Relaxed structures: Im-3m Na(111) on P6/mmm YCu5(10-10)

4 cells of Na(111) on 6 of YCu5(10-10), with [1-21] along [1-210]; the film is strained by +1.7% and −2.5% in the plane and +0.6% along its normal. The learned potential PET-MAD placed the film on the substrate, for up to three pairs of terminations. DFT then relaxed up to 6 Å on each side of the interface, with the rest of the substrate held and the rest of the film rigid, and the same atoms of each slab alone.

The interface (Cu90Na40Y18), relaxed in r2SCAN+rVV10:
148
Lattice="0 9.9897 0 -12.0304 0 0 0 0 35.84" pbc="T T F"
Y -8.022 2.497 6.595
Y -4.012 2.497 6.595
Y -0.002 2.497 6.595
Cu -10.03 4.994 6.58
Cu -6.019 4.994 6.58
Cu -2.009 4.994 6.58
Y -8.022 7.491 6.595
Y -4.012 7.491 6.595
Y -0.002 7.491 6.595
Cu -10.03 9.989 6.58
Cu -6.019 9.989 6.58
Cu -2.009 9.989 6.58
Cu -8.024 0 7.968
Cu -4.014 0 7.968
Cu -0.004 0 7.968
Cu -8.024 4.995 7.968
Cu -4.014 4.995 7.968
Cu -0.004 4.995 7.968
Cu -10.028 1.255 8.668
Cu -6.018 1.255 8.668
Cu -2.008 1.255 8.668
Cu -10.027 3.736 8.668
Cu -6.017 3.736 8.668
Cu -2.007 3.736 8.668
Cu -10.028 6.25 8.668
Cu -6.018 6.25 8.668
Cu -2.008 6.25 8.668
Cu -10.027 8.731 8.668
Cu -6.017 8.731 8.668
Cu -2.007 8.731 8.668
Cu -8.022 2.498 9.393
Cu -4.012 2.498 9.393
Cu -0.002 2.498 9.393
Cu -8.022 7.493 9.393
Cu -4.012 7.493 9.393
Cu -0.002 7.493 9.393
Y -8.02 0.003 10.822
Y -4.01 0.003 10.822
Y 0.001 0.003 10.822
Cu -10.027 2.496 10.822
Cu -6.016 2.496 10.822
Cu -2.006 2.496 10.822
Y -8.02 4.998 10.822
Y -4.01 4.998 10.822
Y 0.001 4.998 10.822
Cu -10.027 7.491 10.822
Cu -6.016 7.491 10.822
Cu -2.006 7.491 10.822
Cu -8.02 2.497 12.238
Cu -4.01 2.497 12.238
Cu 0 2.497 12.238
Cu -8.02 7.492 12.238
Cu -4.01 7.492 12.238
Cu 0 7.492 12.238
Cu -10.025 1.249 12.959
Cu -6.015 1.249 12.959
Cu -2.005 1.249 12.959
Cu -10.025 3.746 12.959
Cu -6.015 3.746 12.959
Cu -2.005 3.746 12.959
Cu -10.025 6.244 12.959
Cu -6.015 6.244 12.959
Cu -2.005 6.244 12.959
Cu -10.025 8.741 12.959
Cu -6.015 8.741 12.959
Cu -2.005 8.741 12.959
Cu -8.016 0 13.673
Cu -0.002 0.002 13.68
Cu -12.028 4.992 13.668
Cu -8.024 4.995 13.674
Cu -4.008 4.997 13.68
Cu -4.012 9.986 13.668
Cu -10.017 0.007 15.116
Cu -2.018 -0.001 15.124
Y -8.022 2.497 15.111
Y -4.009 2.485 15.101
Y 0.001 2.508 15.118
Cu -10.031 4.99 15.131
Cu -6.022 5.002 15.116
Cu -1.991 4.994 15.124
Y -8.017 7.493 15.11
Y -4.011 7.502 15.119
Y 0 7.48 15.101
Cu -6.008 9.985 15.131
Cu -4.011 4.988 16.542
Cu -12.028 9.983 16.542
Cu -4.008 0.003 16.634
Cu -8.016 4.994 16.59
Cu -0.001 4.998 16.633
Cu -8.022 9.989 16.59
Cu -1.99 1.266 17.248
Cu -6.012 3.723 17.225
Cu -2.009 3.727 17.248
Cu -2.018 6.26 17.248
Cu -10.026 8.718 17.225
Cu -1.999 8.722 17.248
Cu -10.031 1.261 17.254
Cu -6.02 1.264 17.252
Cu -10.02 3.726 17.259
Cu -10.018 6.258 17.252
Cu -6.007 6.257 17.253
Cu -6.018 8.721 17.26
Cu -12.025 2.52 17.886
Cu -8.025 2.491 17.872
Cu -4.005 2.471 17.853
Cu -8.013 7.485 17.871
Cu -4.013 7.516 17.886
Cu -0.003 7.466 17.854
Na -0.035 0.028 19.248
Na -3.98 5.023 19.248
Na -8.098 4.983 19.349
Na -7.927 9.977 19.346
Na -11.972 4.956 19.453
Na -4.04 9.951 19.456
Na -5.962 2.656 20.054
Na -10.069 7.663 20.055
Na -2.079 2.509 20.177
Na -1.918 7.485 20.181
Na -9.961 2.342 20.357
Na -6.068 7.345 20.357
Na -0.462 0.274 22.489
Na -6.5 0.38 22.481
Na -3.546 5.263 22.491
Na -9.545 5.38 22.478
Na -0.465 3.75 23.344
Na -3.537 8.745 23.343
Na -6.593 3.815 23.401
Na -9.447 8.809 23.408
Na -9.521 2.134 24.557
Na -3.506 2.134 24.557
Na -6.514 7.129 24.557
Na -0.498 7.129 24.557
Na -6.513 0.494 25.81
Na -0.498 0.494 25.81
Na -9.521 5.489 25.81
Na -3.505 5.489 25.81
Na -6.511 3.844 27.107
Na -0.496 3.844 27.107
Na -9.519 8.839 27.107
Na -3.504 8.839 27.107
Na -9.518 2.207 28.099
Na -3.503 2.207 28.099
Na -6.511 7.202 28.099
Na -0.495 7.202 28.099
Na -6.503 0.59 29.302
Na -0.488 0.59 29.302
Na -9.51 5.585 29.302
Na -3.495 5.585 29.302

The strained slab of Im-3m Na(111) alone (Na40), relaxed in r2SCAN+rVV10:
40
Lattice="0 9.9897 0 -12.0304 0 0 0 0 24" pbc="T T F"
Na -6.514 0.296 6.702
Na -0.504 0.294 6.697
Na -9.52 5.318 6.701
Na -3.516 5.307 6.707
Na -6.517 3.679 7.998
Na -0.499 3.68 7.984
Na -9.522 8.69 8.008
Na -3.509 8.681 8.005
Na -3.505 2.045 8.892
Na -9.521 2.05 8.891
Na -6.513 7.034 8.89
Na -0.497 7.031 8.893
Na -6.511 0.403 10.228
Na -0.497 0.407 10.227
Na -9.522 5.413 10.232
Na -3.501 5.41 10.231
Na -6.514 3.776 11.523
Na -0.496 3.779 11.518
Na -9.521 8.772 11.527
Na -3.505 8.771 11.528
Na -9.519 2.144 12.559
Na -3.504 2.144 12.559
Na -6.512 7.139 12.559
Na -0.496 7.139 12.559
Na -6.511 0.504 13.811
Na -0.496 0.504 13.811
Na -9.519 5.499 13.811
Na -3.503 5.499 13.811
Na -6.509 3.854 15.108
Na -0.494 3.854 15.108
Na -9.517 8.849 15.108
Na -3.502 8.849 15.108
Na -9.516 2.217 16.101
Na -3.501 2.217 16.101
Na -6.509 7.212 16.101
Na -0.493 7.212 16.101
Na -6.501 0.6 17.303
Na -0.486 0.6 17.303
Na -9.508 5.595 17.303
Na -3.493 5.595 17.303

The interface (Cu90Na40Y18), relaxed in r2SCAN+rVV10:
148
Lattice="0 9.9897 0 -12.0304 0 0 0 0 38.4" pbc="T T F"
Cu -8.025 0 7.424
Cu -4.015 0 7.424
Cu -0.005 0 7.424
Cu -8.025 4.995 7.424
Cu -4.015 4.995 7.424
Cu -0.005 4.995 7.424
Cu -10.029 1.204 8.115
Cu -6.019 1.204 8.115
Cu -2.009 1.204 8.115
Cu -10.03 3.792 8.114
Cu -6.02 3.792 8.114
Cu -2.009 3.792 8.114
Cu -10.029 6.199 8.115
Cu -6.019 6.199 8.115
Cu -2.009 6.199 8.115
Cu -10.03 8.787 8.114
Cu -6.02 8.787 8.114
Cu -2.009 8.787 8.114
Cu -8.024 2.498 8.6
Cu -4.014 2.498 8.6
Cu -0.004 2.498 8.6
Cu -8.024 7.493 8.6
Cu -4.014 7.493 8.6
Cu -0.004 7.493 8.6
Y -8.027 0.002 10.144
Y -4.017 0.002 10.144
Y -0.007 0.002 10.144
Y -8.027 4.997 10.144
Y -4.017 4.997 10.144
Y -0.007 4.997 10.144
Cu -10.027 2.499 10.175
Cu -6.017 2.499 10.175
Cu -2.007 2.499 10.175
Cu -10.027 7.494 10.175
Cu -6.017 7.494 10.175
Cu -2.007 7.494 10.175
Cu -8.02 2.498 11.614
Cu -4.01 2.498 11.614
Cu 0 2.498 11.614
Cu -8.02 7.493 11.614
Cu -4.01 7.493 11.614
Cu 0 7.493 11.614
Cu -10.025 1.249 12.307
Cu -6.015 1.249 12.307
Cu -2.005 1.249 12.307
Cu -10.025 3.746 12.307
Cu -6.015 3.746 12.307
Cu -2.005 3.746 12.307
Cu -10.025 6.244 12.307
Cu -6.015 6.244 12.307
Cu -2.005 6.244 12.307
Cu -10.025 8.741 12.307
Cu -6.015 8.741 12.307
Cu -2.005 8.741 12.307
Cu -8.02 0 13.028
Cu -4.01 0 13.028
Cu 0 0 13.028
Cu -8.02 4.995 13.028
Cu -4.01 4.995 13.028
Cu 0 4.995 13.028
Y -4.011 2.498 14.439
Y 0 7.493 14.44
Cu -10.024 0.008 14.456
Cu -2.006 0.001 14.453
Y -12.028 2.497 14.463
Y -8.024 2.498 14.458
Cu -10.024 4.986 14.458
Cu -6.016 5.003 14.456
Cu -2.005 4.997 14.452
Y -8.018 7.493 14.456
Y -4.013 7.492 14.465
Cu -6.017 9.982 14.458
Cu -8.02 0.001 15.882
Cu -4.013 0.006 15.877
Cu -12.028 5 15.878
Cu -8.021 4.998 15.88
Cu -4.012 4.989 15.881
Cu 0.001 9.984 15.88
Cu -6.022 1.241 16.625
Cu -1.997 1.242 16.625
Cu -6.025 3.758 16.62
Cu -1.994 3.758 16.625
Cu -10.02 6.236 16.624
Cu -2.014 6.237 16.627
Cu -10.019 8.752 16.619
Cu -2.017 8.752 16.628
Cu -10.031 1.241 16.652
Cu -10.028 3.752 16.663
Cu -6.01 6.236 16.651
Cu -6.011 8.748 16.663
Cu -4.014 2.505 17.285
Cu -12.028 7.497 17.289
Cu -8.021 7.491 17.345
Cu -8.021 2.495 17.352
Cu -0.002 2.502 17.377
Cu -4.01 7.498 17.381
Y -4.021 0.051 18.672
Y -12.015 5.037 18.674
Y -8.039 4.998 18.678
Y -3.986 4.966 18.688
Y -7.999 9.986 18.68
Y -0.024 9.96 18.686
Cu -10.017 2.461 18.834
Cu -5.981 2.515 18.759
Cu -2.057 2.503 18.761
Cu -10.056 7.509 18.758
Cu -6.03 7.457 18.834
Cu -1.956 7.492 18.766
Na -0.237 2.627 20.968
Na -3.799 7.646 20.962
Na -7.74 2.533 21.069
Na -8.312 7.511 21.091
Na -4.066 2.392 21.246
Na -11.965 7.396 21.217
Na -10.078 0.472 21.823
Na -5.954 5.45 21.836
Na -2.249 5.013 22.305
Na -9.921 4.707 22.445
Na -6.161 9.716 22.437
Na -1.746 9.956 22.376
Na -9.733 8.064 24.245
Na -6.462 3.056 24.254
Na -0.432 2.81 24.358
Na -3.716 7.779 24.358
Na -3.594 1.35 25.235
Na -0.548 6.354 25.243
Na -9.418 1.431 25.275
Na -6.785 6.428 25.258
Na -9.596 4.729 26.442
Na -3.581 4.729 26.442
Na -6.588 9.724 26.442
Na -0.573 9.724 26.442
Na -6.588 3.09 27.694
Na -0.573 3.09 27.694
Na -9.596 8.085 27.694
Na -3.58 8.085 27.694
Na -9.594 1.445 28.991
Na -3.579 1.445 28.991
Na -6.586 6.44 28.991
Na -0.571 6.44 28.991
Na -9.593 4.803 29.984
Na -3.578 4.803 29.984
Na -6.586 9.797 29.984
Na -0.57 9.797 29.984
Na -6.578 3.186 31.186
Na -0.562 3.186 31.186
Na -9.585 8.181 31.186
Na -3.57 8.181 31.186
